Relaxed point defects in Si2Al15Ga16As31 (P1)

Each is one defect in a periodic cell, named by the atoms that it adds and removes. Nearby atoms may have rearranged, and its site needn't be the most stable one. Unless it was free, the lattice is the bulk crystal's, which may come from another functional.

One interstitial As atom (Al15As32Ga16Si2, charge -1), loosely relaxed in r2SCAN:
65
Lattice="11.3299 -0.0022 -0.0022 -0.0022 11.3355 0.0001 -0.0022 0.0001 11.3408" pbc="T T T"
Ga 2.766 2.773 0.021
Al 5.593 5.697 0.015
Ga 2.814 8.532 0.001
Si 11.319 11.323 0.08
Si 1.355 1.383 1.376
As 7.057 1.439 1.4
As 4.205 4.236 1.366
As 9.893 4.278 1.403
As 1.407 7.092 1.389
As 7.053 7.116 1.391
As 4.236 9.935 1.41
As 9.899 9.944 1.372
Ga 2.759 0.043 2.754
Ga 8.48 0.059 2.842
Al 5.593 2.849 2.787
Al 11.309 2.82 2.779
Ga 2.858 5.671 2.778
Ga 8.459 5.68 2.813
Al 5.657 8.531 2.816
Al 0.025 8.573 2.764
As 9.89 7.217 4.12
As 4.216 1.403 4.195
As 1.467 4.235 4.165
As 7.002 4.233 4.187
As 4.235 7.107 4.221
As 1.423 9.931 4.223
As 7.062 9.939 4.241
As 9.901 1.47 4.27
Ga 0.24 5.849 5.462
Ga 11.322 0.004 5.63
Al 2.865 2.85 5.625
Ga 5.656 5.694 5.643
Al 2.842 8.54 5.643
Ga 5.595 0.01 5.658
Al 8.492 2.901 5.673
Al 8.461 8.497 5.669
As 9.493 5.142 6.209
As 1.487 1.38 7.023
As 7.022 1.418 7.017
As 4.239 4.269 7.064
As 6.999 7.134 7.124
As 1.473 7.155 7.088
As 4.191 9.944 7.085
As 9.892 9.943 7.061
As 9.483 3.374 7.958
Al 2.83 0.024 8.521
Al 8.491 0.056 8.467
Ga 5.658 2.844 8.491
Al 8.489 5.631 8.459
Al 2.861 5.699 8.484
Ga 11.282 8.512 8.479
Ga 5.609 8.557 8.484
Ga 0.265 2.698 8.624
As 4.241 1.442 9.912
As 1.49 4.297 9.939
As 4.222 7.138 9.915
As 9.903 7.061 9.876
As 7.061 9.964 9.885
As 9.972 1.318 10.011
As 6.989 4.309 9.955
As 1.336 9.964 9.952
Al 5.644 0.015 11.327
Ga 8.478 2.864 11.318
Al 11.311 5.664 11.311
Ga 8.467 8.501 11.265

One interstitial As atom (Al15As32Ga16Si2, charge -3), loosely relaxed in r2SCAN:
65
Lattice="11.3299 -0.0022 -0.0022 -0.0022 11.3355 0.0001 -0.0022 0.0001 11.3408" pbc="T T T"
Al 5.704 0.011 0.003
Al 0.026 5.729 0.014
Ga 2.839 2.848 0.06
Ga 2.847 8.502 0.092
Ga 8.49 8.618 0.259
As 10.323 10.185 1.007
Si 1.502 1.441 1.366
As 7.117 1.476 1.391
As 9.966 4.245 1.418
As 4.261 4.286 1.43
As 7.026 6.924 1.393
As 1.336 7.167 1.508
As 4.349 9.898 1.469
Ga 8.888 0.229 2.495
Al 0.067 2.803 2.797
Al 5.679 2.876 2.833
Ga 8.5 5.614 2.838
Ga 2.795 11.323 2.767
Ga 2.778 5.679 2.856
Al 5.747 8.42 2.867
Al 11.045 8.68 2.864
As 8.32 9.377 3.066
As 4.267 1.406 4.213
As 1.388 9.9 4.235
As 9.975 1.489 4.271
As 1.454 4.195 4.253
As 7.086 4.236 4.291
As 9.969 6.954 4.314
As 4.197 7.056 4.258
As 6.56 9.489 4.875
Ga 0.046 0.013 5.663
Al 2.885 2.824 5.65
Al 8.525 2.857 5.698
Ga 0.054 5.589 5.703
Ga 5.669 5.692 5.69
Al 8.534 8.403 5.702
Al 2.813 8.528 5.681
Ga 5.591 0.107 5.789
As 1.454 1.447 7.092
As 7.159 1.414 7.123
As 4.273 4.239 7.105
As 9.925 4.26 7.133
As 1.436 7.081 7.112
As 9.944 9.897 7.069
As 7.117 7.01 7.189
As 4.165 9.97 7.159
Ga 5.714 2.814 8.511
Ga 0.063 2.889 8.507
Al 2.849 5.678 8.524
Ga 5.671 8.52 8.512
Al 8.529 11.268 8.53
Al 2.838 0.087 8.566
Al 8.523 5.663 8.611
Ga 11.32 8.481 8.558
As 10.021 1.412 9.876
As 7.116 4.203 9.925
As 4.253 7.087 9.943
As 1.499 9.937 9.897
As 4.287 1.462 9.952
As 1.449 4.282 9.955
As 9.878 7.127 10.003
As 7.097 9.894 9.96
Si 0.368 0.265 11.104
Ga 8.558 2.836 11.337
Al 5.659 5.596 11.319

One interstitial As atom (Al15As32Ga16Si2, charge +2, atomic moments summing to 0.5 μB), loosely relaxed in r2SCAN:
65
Lattice="11.3299 -0.0022 -0.0022 -0.0022 11.3355 0.0001 -0.0022 0.0001 11.3408" pbc="T T T"
Al 5.647 0.02 0.016
Ga 8.507 2.839 0.036
Al 11.296 5.693 0.016
Ga 2.83 8.489 0.013
Si 1.207 1.363 1.337
As 7.074 1.423 1.42
As 9.898 4.275 1.426
As 4.285 4.377 1.365
As 1.4 7.102 1.416
As 7.108 7.124 1.424
As 4.265 9.891 1.406
As 9.929 9.952 1.372
As 3.043 2.352 2.413
Ga 8.509 0.045 2.835
Ga 8.492 5.682 2.84
Al 5.668 8.497 2.845
Al 11.319 8.495 2.831
Ga 2.778 11.142 2.838
Al 5.729 2.858 2.851
Al 11.275 2.858 2.858
Ga 2.821 5.734 2.859
As 9.904 7.091 4.25
As 7.121 9.902 4.226
As 9.893 1.433 4.281
As 1.397 4.288 4.278
As 7.086 4.283 4.275
As 4.254 7.112 4.274
As 1.354 9.877 4.31
As 4.308 1.363 4.397
Ga 11.298 0.014 5.685
Al 2.818 2.868 5.719
Al 8.489 2.855 5.684
Ga 5.661 5.687 5.684
Ga 11.325 5.7 5.69
Al 2.829 8.498 5.692
Al 8.499 8.49 5.675
Ga 5.791 11.225 5.787
As 1.402 1.418 7.086
As 7.116 1.427 7.125
As 4.254 4.273 7.106
As 9.908 4.257 7.092
As 1.411 7.11 7.106
As 7.08 7.091 7.095
As 4.235 9.912 7.118
As 9.893 9.921 7.092
Al 2.826 0.035 8.501
Ga 0.001 2.836 8.49
Ga 5.665 2.842 8.495
Al 2.825 5.689 8.496
Al 8.496 5.67 8.499
Ga 5.664 8.499 8.51
Ga 11.287 8.495 8.492
Al 8.488 11.302 8.53
As 4.262 1.419 9.905
As 7.108 4.228 9.91
As 1.354 4.314 9.888
As 4.24 7.095 9.913
As 9.899 7.089 9.917
As 1.389 9.922 9.923
As 7.044 9.931 9.939
As 9.934 1.382 9.951
Ga 2.774 2.845 11.174
Al 5.764 5.759 11.263
Ga 8.491 8.517 11.301
Si 11.29 11.26 11.264

Ga in place of one Al atom (Al14As31Ga17Si2, charge -2), relaxed in r2SCAN:
64
Lattice="11.3299 -0.0022 -0.0022 -0.0022 11.3355 0.0001 -0.0022 0.0001 11.3408" pbc="T T T"
Si 0.034 0.025 0.041
Ga 2.757 2.782 0.048
Al 5.689 5.655 -0.001
Ga 2.833 8.508 0.021
Ga 8.519 2.828 0.051
Si 1.358 1.397 1.408
As 7.074 1.403 1.419
As 4.243 4.234 1.387
As 9.944 4.274 1.412
As 1.392 7.083 1.399
As 7.112 7.113 1.387
As 4.254 9.917 1.435
As 9.936 9.962 1.378
Ga 2.767 0.028 2.776
Al 5.659 2.849 2.824
Al 11.288 2.796 2.84
Ga 2.823 5.655 2.785
Ga 8.493 5.669 2.799
Al 0.022 8.526 2.834
Al 5.675 8.492 2.815
Ga 8.516 0.049 2.851
As 4.248 1.403 4.239
As 1.429 4.232 4.215
As 7.065 4.279 4.213
As 4.196 7.11 4.2
As 9.927 7.086 4.242
As 7.108 9.906 4.225
As 9.817 1.503 4.338
As 1.408 9.941 4.267
Ga 5.64 5.716 5.617
Ga 11.285 0.027 5.658
Al 2.845 2.843 5.666
Ga 0.073 5.676 5.669
Al 2.819 8.522 5.67
Al 8.51 8.512 5.669
Ga 5.678 11.319 5.671
Al 8.415 2.989 5.832
As 7.06 7.129 7.03
As 1.436 1.394 7.069
As 7.076 1.375 7.123
As 4.272 4.245 7.085
As 10.083 4.278 7.14
As 1.438 7.126 7.107
As 4.23 9.916 7.099
As 9.937 9.901 7.104
Ga 7.73 4.838 7.681
Al 2.815 -0.001 8.519
Ga 0.101 2.836 8.532
Al 2.834 5.656 8.489
Ga 5.679 8.496 8.495
Al 8.492 11.284 8.512
Ga 5.65 2.781 8.552
Ga 11.257 8.423 8.587
As 9.783 6.934 9.775
As 4.249 7.083 9.917
As 7.091 9.896 9.946
As 4.202 1.386 9.951
As 9.962 1.371 9.952
As 7.081 4.185 9.972
As 1.443 4.277 9.96
As 1.357 9.94 9.955
Al 11.266 5.739 11.266
Ga 8.603 8.437 11.25
Al 5.65 11.316 11.335

Ga in place of one Si atom (Al15As31Ga17Si, charge +3), loosely relaxed in r2SCAN:
64
Lattice="11.3299 -0.0022 -0.0022 -0.0022 11.3355 0.0001 -0.0022 0.0001 11.3408" pbc="T T T"
Al 5.688 0.004 0.003
Ga 8.515 2.813 0.035
Al 11.308 5.673 0.028
Ga 2.822 8.472 0.003
As 9.942 9.947 1.345
Ga 1.199 1.402 1.409
As 7.078 1.421 1.419
As 9.903 4.258 1.426
As 1.416 7.084 1.418
As 7.088 7.102 1.424
As 4.243 9.922 1.38
As 4.247 4.26 1.471
Ga 8.519 0.041 2.809
Al 5.709 2.848 2.849
Ga 8.493 5.678 2.839
Al 0.004 8.5 2.806
Al 5.663 8.502 2.834
Al 11.306 2.935 2.938
Ga 2.818 5.696 2.854
Ga 2.984 11.236 2.942
As 9.907 7.108 4.238
As 7.094 9.939 4.211
As 1.381 9.952 4.24
As 9.904 1.427 4.265
As 4.251 1.48 4.27
As 1.427 4.309 4.298
As 7.097 4.27 4.268
As 4.253 7.102 4.256
Al 8.473 8.498 5.644
Ga 11.311 0.022 5.674
Al 8.492 2.843 5.684
Al 2.809 2.865 5.698
Ga 5.665 5.667 5.667
Ga 11.299 5.684 5.674
Al 2.847 8.499 5.671
Ga 5.68 11.314 5.667
As 1.412 1.419 7.079
As 7.085 1.423 7.097
As 9.91 4.248 7.106
As 4.254 4.257 7.104
As 1.4 7.082 7.081
As 7.081 7.082 7.081
As 4.245 9.924 7.086
As 9.902 9.911 7.06
Al 2.813 0.008 8.477
Ga 0 2.807 8.489
Ga 5.673 2.84 8.493
Al 8.471 5.645 8.502
Al 2.845 5.67 8.501
Ga 5.66 8.479 8.482
Ga 11.271 8.45 8.451
Al 8.476 11.278 8.482
As 4.252 1.379 9.913
As 9.942 1.362 9.943
As 1.371 4.24 9.948
As 7.091 4.216 9.943
As 4.246 7.081 9.922
As 9.905 7.057 9.909
As 1.39 9.858 9.865
As 7.056 9.911 9.913
Ga 2.991 2.946 11.21
Si 0.037 11.22 11.216
Al 5.677 5.667 11.325
Ga 8.477 8.475 11.27

Ga in place of one Si atom (Al15As31Ga17Si, charge +2, atomic moments summing to 0.5 μB), loosely relaxed in r2SCAN:
64
Lattice="11.3299 -0.0022 -0.0022 -0.0022 11.3355 0.0001 -0.0022 0.0001 11.3408" pbc="T T T"
Ga 8.51 2.82 0.022
Al 11.312 5.664 0.026
Ga 2.815 8.491 0.001
As 9.922 9.94 1.345
Ga 1.244 1.405 1.401
As 7.077 1.42 1.417
As 9.895 4.259 1.426
As 1.416 7.082 1.417
As 7.084 7.102 1.416
As 4.256 9.916 1.379
As 4.268 4.262 1.461
Ga 8.51 0.029 2.819
Ga 2.82 5.677 2.847
Ga 8.496 5.688 2.833
Al 0.005 8.511 2.8
Al 5.663 8.499 2.832
Al 5.716 2.857 2.856
Al 11.299 2.898 2.904
Ga 2.97 11.313 2.867
As 4.244 7.097 4.25
As 9.918 7.108 4.24
As 7.085 9.926 4.223
As 1.389 9.973 4.207
As 9.893 1.427 4.27
As 4.263 1.473 4.268
As 1.416 4.287 4.28
As 7.106 4.276 4.271
Al 8.481 8.495 5.65
Ga 11.316 0.019 5.666
Al 8.494 2.843 5.69
Al 2.814 2.86 5.686
Ga 5.662 5.67 5.667
Ga 11.316 5.678 5.674
Al 2.841 8.515 5.655
Ga 5.678 11.322 5.67
As 1.415 1.418 7.078
As 7.084 1.419 7.094
As 9.918 4.246 7.108
As 4.248 4.254 7.101
As 1.405 7.088 7.086
As 7.076 7.079 7.079
As 4.232 9.926 7.085
As 9.904 9.91 7.057
Al 2.81 0.011 8.495
Ga 0.004 2.802 8.504
Ga 5.67 2.834 8.494
Al 2.84 5.655 8.518
Al 8.48 5.65 8.5
Ga 5.655 8.486 8.483
Ga 11.282 8.466 8.465
Al 8.481 11.286 8.481
As 4.262 1.383 9.913
As 9.922 1.356 9.934
As 7.082 4.227 9.931
As 4.236 7.085 9.92
As 9.91 7.054 9.907
As 1.366 9.888 9.89
As 7.067 9.899 9.903
As 1.383 4.209 9.973
Ga 2.972 2.864 11.305
Al 5.675 5.675 11.329
Ga 8.488 8.478 11.281
Si 0.016 11.268 11.268
Al 5.693 11.328 11.331

Ga in place of one As atom (Al15As30Ga17Si2, charge +4), relaxed in r2SCAN:
64
Lattice="11.3299 -0.0022 -0.0022 -0.0022 11.3355 0.0001 -0.0022 0.0001 11.3408" pbc="T T T"
Ga 8.544 2.833 0.012
Ga 2.833 8.433 0.029
Al 5.884 11.143 0.158
Ga 2.475 3.188 0.283
Si 1.435 1.269 1.318
As 7.077 1.474 1.419
As 4.254 4.297 1.443
As 9.936 4.267 1.393
As 1.398 7.089 1.433
As 7.119 7.082 1.379
As 9.927 9.954 1.356
As 4.235 9.884 1.453
Ga 8.543 0.052 2.823
Al 0.061 2.892 2.787
Ga 8.519 5.669 2.82
Al 0.011 8.529 2.831
Ga 2.812 0.004 2.868
Al 5.639 2.849 2.853
Ga 2.836 5.73 2.868
Al 5.774 8.463 2.854
As 4.244 1.421 4.239
As 9.992 1.454 4.203
As 1.454 4.266 4.241
As 7.098 4.252 4.214
As 4.279 7.125 4.246
As 9.919 7.099 4.223
As 7.134 9.949 4.218
As 1.428 9.914 4.254
Ga 0.022 0.003 5.637
Ga 5.674 0.009 5.613
Al 2.854 2.841 5.644
Al 8.551 2.861 5.607
Ga 0.001 5.67 5.633
Ga 5.715 5.685 5.621
Al 8.516 8.507 5.643
Al 2.851 8.52 5.659
As 7.147 1.385 7.019
As 1.454 7.075 7.045
As 9.929 9.941 7.048
As 1.421 1.466 7.084
As 4.24 4.286 7.057
As 9.925 4.255 7.075
As 7.1 7.092 7.055
As 4.292 9.926 7.082
Ga 5.975 3.105 8.198
Al 2.693 11.206 8.35
Ga 11.288 8.438 8.378
Ga 11.32 2.838 8.496
Al 2.855 5.703 8.499
Al 8.515 5.688 8.465
Ga 5.669 8.463 8.469
Al 8.525 11.32 8.485
As 7.086 9.901 9.85
As 9.933 1.389 9.927
As 1.36 4.328 9.867
As 4.25 7.104 9.903
As 9.919 7.111 9.887
As 7.118 4.267 9.95
As 1.348 9.916 9.975
Ga 3.326 0.547 10.94
Si 11.284 0.013 11.321
Al 5.649 5.699 11.322
Al 11.295 5.724 11.331
Ga 8.504 8.505 11.287

Ga in place of one As atom (Al15As30Ga17Si2, charge +3, atomic moments summing to 0.5 μB), loosely relaxed in r2SCAN:
64
Lattice="11.3299 -0.0022 -0.0022 -0.0022 11.3355 0.0001 -0.0022 0.0001 11.3408" pbc="T T T"
Ga 8.56 2.819 0.015
Ga 2.806 8.444 0.002
Al 5.844 11.257 0.164
Ga 2.529 3.197 0.288
Si 1.485 1.237 1.256
As 9.943 4.263 1.395
As 1.402 7.082 1.431
As 7.112 7.087 1.386
As 4.225 9.881 1.401
As 9.942 9.95 1.354
As 7.13 1.477 1.467
As 4.262 4.324 1.483
Al 0.101 2.857 2.736
Ga 8.564 0.031 2.84
Ga 8.514 5.664 2.817
Al 0.014 8.519 2.831
Al 5.728 8.485 2.822
Ga 2.821 11.319 2.826
Al 5.658 2.849 2.865
Ga 2.829 5.741 2.897
As 4.243 1.406 4.222
As 10.023 1.439 4.197
As 1.446 4.247 4.236
As 7.098 4.263 4.239
As 9.913 7.092 4.223
As 1.431 9.914 4.247
As 7.116 9.933 4.21
As 4.261 7.148 4.266
Al 2.845 2.813 5.641
Al 8.568 2.848 5.597
Ga -0.002 5.66 5.633
Ga 5.697 5.702 5.635
Al 8.492 8.492 5.638
Ga 5.657 11.329 5.619
Al 2.833 8.538 5.691
Ga 0.035 11.329 5.654
As 7.155 1.372 7.006
As 9.908 9.922 7.033
As 1.432 1.435 7.092
As 9.918 4.247 7.082
As 4.227 4.272 7.052
As 1.425 7.071 7.051
As 7.081 7.095 7.079
As 4.255 9.955 7.113
Ga 5.954 3.07 8.196
Ga 11.25 8.43 8.407
Ga 0.005 2.825 8.49
Al 2.843 5.702 8.494
Al 8.48 5.657 8.477
Ga 5.658 8.502 8.485
Al 2.712 11.256 8.496
Al 8.521 11.303 8.486
As 9.947 1.371 9.924
As 1.364 4.323 9.878
As 4.246 7.098 9.899
As 9.873 7.079 9.887
As 1.296 9.826 9.926
As 7.066 9.937 9.891
As 7.085 4.227 9.96
Ga 3.548 0.857 10.784
Al 5.646 5.702 11.328
Al 11.288 5.725 11.33
Ga 8.496 8.513 11.291
Si 11.317 11.301 11.284

Al in place of one Si atom (Al16As31Ga16Si, charge +3), relaxed in r2SCAN:
64
Lattice="11.3299 -0.0022 -0.0022 -0.0022 11.3355 0.0001 -0.0022 0.0001 11.3408" pbc="T T T"
Al 5.68 0.006 0.006
Ga 8.515 2.809 0.035
Al 11.304 5.677 0.027
Ga 2.816 8.475 0.001
As 9.936 9.941 1.34
Al 1.284 1.373 1.37
As 7.075 1.421 1.418
As 9.905 4.254 1.424
As 1.413 7.085 1.418
As 7.086 7.102 1.425
As 4.232 9.926 1.386
As 4.257 4.276 1.479
Ga 8.519 0.04 2.804
Ga 8.494 5.678 2.838
Al 0.002 8.501 2.804
Al 5.663 8.503 2.835
Al 5.711 2.849 2.85
Al 11.313 2.934 2.937
Ga 2.815 5.704 2.859
Ga 2.999 11.229 2.987
As 9.906 7.108 4.237
As 1.378 9.944 4.249
As 7.094 9.94 4.209
As 9.903 1.425 4.261
As 4.261 1.484 4.285
As 1.428 4.308 4.299
As 7.096 4.272 4.268
As 4.254 7.105 4.258
Al 8.469 8.497 5.642
Ga 11.305 0.02 5.674
Al 8.493 2.844 5.681
Al 2.808 2.867 5.704
Ga 5.665 5.669 5.669
Ga 11.293 5.681 5.672
Al 2.847 8.496 5.677
Ga 5.687 11.312 5.673
As 1.408 1.417 7.079
As 7.087 1.423 7.096
As 9.909 4.244 7.107
As 4.253 4.259 7.107
As 1.397 7.077 7.078
As 7.077 7.083 7.082
As 4.243 9.925 7.087
As 9.895 9.91 7.06
Ga 11.266 8.443 8.444
Al 2.809 0.007 8.477
Ga 0 2.806 8.492
Ga 5.675 2.841 8.491
Al 8.467 5.642 8.5
Al 2.846 5.675 8.501
Ga 5.658 8.482 8.484
Al 8.469 11.276 8.484
As 4.244 1.383 9.915
As 9.935 1.356 9.936
As 1.37 4.248 9.944
As 7.09 4.214 9.944
As 4.245 7.085 9.924
As 9.898 7.056 9.906
As 1.383 9.848 9.852
As 7.049 9.911 9.917
Ga 3.014 2.988 11.203
Si 0.025 11.208 11.203
Al 5.682 5.673 11.323
Ga 8.471 8.474 11.271

Al in place of one Si atom (Al16As31Ga16Si, charge +2, atomic moments summing to 0.4 μB), relaxed in r2SCAN:
64
Lattice="11.3299 -0.0022 -0.0022 -0.0022 11.3355 0.0001 -0.0022 0.0001 11.3408" pbc="T T T"
Ga 8.51 2.818 0.02
Al 11.309 5.67 0.024
Ga 2.809 8.493 0.001
As 9.913 9.928 1.342
Al 1.304 1.379 1.365
As 7.076 1.421 1.417
As 9.896 4.258 1.423
As 1.414 7.083 1.417
As 7.087 7.102 1.417
As 4.248 9.919 1.385
As 4.28 4.275 1.46
Ga 8.509 0.025 2.815
Ga 2.823 5.682 2.845
Ga 8.495 5.685 2.836
Al 0.002 8.51 2.8
Al 5.664 8.497 2.832
Al 5.717 2.856 2.856
Al 11.295 2.912 2.919
Ga 2.99 11.286 2.926
As 9.915 7.107 4.239
As 7.085 9.924 4.219
As 1.384 9.961 4.222
As 9.892 1.423 4.267
As 4.274 1.475 4.282
As 1.424 4.291 4.284
As 7.104 4.274 4.272
As 4.244 7.097 4.25
Al 8.478 8.495 5.65
Ga 11.311 0.018 5.671
Al 8.494 2.843 5.689
Al 2.815 2.859 5.692
Ga 5.662 5.672 5.668
Ga 11.312 5.675 5.671
Al 2.844 8.511 5.663
Ga 5.688 11.32 5.675
As 1.412 1.416 7.079
As 7.087 1.419 7.094
As 9.915 4.245 7.108
As 4.248 4.255 7.102
As 1.402 7.082 7.08
As 7.074 7.08 7.081
As 4.234 9.929 7.086
As 9.898 9.907 7.058
Al 2.806 0.01 8.497
Ga 0.001 2.801 8.503
Ga 5.673 2.835 8.491
Al 8.477 5.65 8.501
Al 2.842 5.663 8.514
Ga 5.653 8.488 8.484
Ga 11.277 8.457 8.458
Al 8.475 11.285 8.483
As 4.257 1.388 9.912
As 9.914 1.353 9.925
As 7.082 4.226 9.931
As 4.236 7.088 9.923
As 9.903 7.054 9.906
As 1.359 9.878 9.88
As 7.058 9.902 9.905
As 1.378 4.223 9.96
Ga 2.993 2.919 11.277
Al 5.684 5.683 11.329
Ga 8.481 8.48 11.281
Si -0.005 11.252 11.253
Al 5.686 11.333 11.334

Al in place of one As atom (Al16As30Ga16Si2, charge +4), relaxed in r2SCAN:
64
Lattice="11.3299 -0.0022 -0.0022 -0.0022 11.3355 0.0001 -0.0022 0.0001 11.3408" pbc="T T T"
Ga 8.546 2.838 0.011
Ga 2.84 8.418 0.016
Al 5.832 11.224 0.059
Ga 2.516 3.129 0.241
Si 1.384 1.304 1.354
As 7.07 1.474 1.398
As 4.253 4.292 1.423
As 9.94 4.269 1.393
As 1.401 7.094 1.428
As 7.122 7.083 1.376
As 4.264 9.885 1.444
As 9.923 9.957 1.359
Ga 8.528 0.058 2.811
Al 0.025 2.898 2.827
Al 5.648 2.858 2.836
Ga 8.524 5.671 2.819
Al 0.013 8.533 2.826
Ga 2.816 0.007 2.869
Ga 2.839 5.721 2.853
Al 5.783 8.445 2.869
As 4.25 1.431 4.227
As 9.976 1.441 4.226
As 1.455 4.271 4.239
As 7.102 4.253 4.211
As 4.269 7.121 4.246
As 9.925 7.104 4.218
As 1.431 9.915 4.248
As 7.134 9.948 4.215
Ga 5.674 0.011 5.608
Al 2.856 2.846 5.641
Al 8.543 2.862 5.616
Ga 0.002 5.674 5.631
Ga 5.718 5.688 5.616
Al 8.522 8.51 5.639
Ga 0.048 0.009 5.652
Al 2.852 8.531 5.665
As 7.142 1.385 7.023
As 1.455 7.078 7.045
As 7.107 7.093 7.048
As 9.938 9.944 7.044
As 1.448 1.467 7.094
As 4.247 4.289 7.052
As 9.927 4.259 7.071
As 4.288 9.942 7.08
Ga 5.961 3.092 8.209
Ga 11.272 8.422 8.371
Ga 5.688 8.488 8.447
Al 2.791 11.292 8.418
Ga 0.005 2.849 8.486
Al 2.86 5.704 8.495
Al 8.515 5.688 8.464
Al 8.534 11.323 8.48
As 7.095 9.91 9.846
As 9.94 1.403 9.919
As 1.378 4.321 9.866
As 7.117 4.266 9.946
As 4.269 7.114 9.881
As 9.917 7.106 9.895
As 1.349 9.936 9.962
Al 3.136 0.277 11.138
Si 11.273 0.021 11.323
Al 5.651 5.701 11.316
Al 11.308 5.715 11.327
Ga 8.5 8.513 11.287

Al in place of one As atom (Al16As30Ga16Si2, charge +3, atomic moments summing to 0.4 μB), relaxed in r2SCAN:
64
Lattice="11.3299 -0.0022 -0.0022 -0.0022 11.3355 0.0001 -0.0022 0.0001 11.3408" pbc="T T T"
Ga 8.559 2.833 0.005
Al 5.649 5.716 -0.001
Ga 2.756 3.074 0.143
Al 5.912 11.207 0.11
Si 1.385 1.314 1.308
As 7.107 1.483 1.432
As 9.933 4.274 1.396
As 1.402 7.085 1.429
As 7.11 7.109 1.387
As 4.21 9.943 1.375
As 9.931 9.949 1.353
As 4.27 4.346 1.488
Ga 2.766 0.033 2.831
Ga 8.557 0.044 2.831
Al 0.05 2.873 2.774
Ga 8.507 5.671 2.816
Al 0.009 8.522 2.824
Al 5.732 8.505 2.824
Al 5.651 2.863 2.853
Ga 2.824 5.734 2.884
As 4.236 1.42 4.219
As 9.992 1.448 4.228
As 1.435 4.257 4.239
As 7.104 4.254 4.234
As 9.914 7.096 4.22
As 4.255 7.159 4.244
As 1.425 9.915 4.242
As 7.114 9.949 4.208
Ga 5.653 0.002 5.613
Al 2.841 2.829 5.643
Al 8.55 2.852 5.628
Ga 5.698 5.703 5.606
Ga 11.323 5.663 5.641
Al 8.496 8.501 5.631
Ga 0.043 0.002 5.661
Al 2.832 8.536 5.679
As 7.129 1.379 7.024
As 4.228 4.295 7.042
As 9.912 9.927 7.031
As 1.467 1.424 7.11
As 9.934 4.238 7.096
As 1.422 7.084 7.052
As 7.093 7.082 7.057
As 4.267 9.935 7.092
Ga 5.93 3.08 8.212
Ga 11.244 8.43 8.409
Ga 0.042 2.829 8.5
Al 2.833 5.705 8.493
Al 8.488 5.654 8.473
Ga 5.663 8.477 8.457
Al 2.79 11.253 8.505
Al 8.531 11.317 8.476
As 7.103 9.894 9.848
As 9.948 1.383 9.919
As 1.418 4.292 9.894
As 4.247 7.106 9.895
As 9.899 7.055 9.89
As 1.288 9.866 9.924
As 7.081 4.245 9.96
Al 3.332 0.629 11.035
Al -0.003 5.69 11.328
Ga 2.789 8.45 11.327
Ga 8.52 8.493 11.287
Si 11.302 11.326 11.31

Si in place of one Al atom (Al14As31Ga16Si3, charge -1), relaxed in r2SCAN:
64
Lattice="11.3299 -0.0022 -0.0022 -0.0022 11.3355 0.0001 -0.0022 0.0001 11.3408" pbc="T T T"
Si 0.039 0.022 0.05
Ga 2.756 2.779 0.047
Ga 8.549 2.827 0.025
Ga 2.832 8.513 0.033
Si 1.36 1.398 1.414
As 7.075 1.416 1.4
As 4.255 4.233 1.37
As 9.943 4.275 1.407
As 1.398 7.084 1.408
As 7.114 7.116 1.385
As 4.259 9.918 1.439
As 9.937 9.965 1.386
Ga 2.764 0.02 2.777
Al 5.65 2.836 2.818
Al 11.281 2.792 2.841
Ga 2.827 5.652 2.789
Ga 8.488 5.663 2.791
Al 0.03 8.532 2.836
Al 5.673 8.487 2.819
Ga 8.513 0.052 2.854
As 4.24 1.398 4.235
As 1.41 4.234 4.227
As 7.057 4.272 4.204
As 4.197 7.106 4.209
As 9.921 7.087 4.224
As 7.105 9.892 4.24
As 9.812 1.501 4.342
As 1.409 9.941 4.277
Ga 5.615 5.682 5.605
Ga 11.273 0.022 5.657
Al 2.832 2.831 5.658
Ga 0.06 5.717 5.662
Al 2.817 8.515 5.675
Al 8.53 8.489 5.675
Ga 5.669 11.317 5.661
Al 8.384 2.974 5.819
As 7.07 7.052 7.045
As 1.411 1.405 7.073
As 7.066 1.367 7.122
As 4.247 4.238 7.079
As 10.037 4.283 7.144
As 1.429 7.129 7.119
As 4.245 9.902 7.1
As 9.934 9.892 7.109
Si 7.787 4.844 7.692
Al 2.813 0 8.518
Ga 5.619 2.763 8.523
Al 2.825 5.654 8.491
Ga 5.681 8.479 8.518
Al 8.487 11.274 8.508
Ga 0.082 2.828 8.571
Ga 11.256 8.429 8.602
As 9.786 6.942 9.788
As 7.087 4.192 9.899
As 4.233 7.084 9.918
As 7.091 9.889 9.95
As 9.958 1.349 9.95
As 4.2 1.39 9.95
As 1.437 4.282 9.967
As 1.361 9.941 9.962
Al 5.689 5.681 11.322
Al 11.269 5.749 11.275
Ga 8.608 8.444 11.259
Al 5.648 11.316 11.332
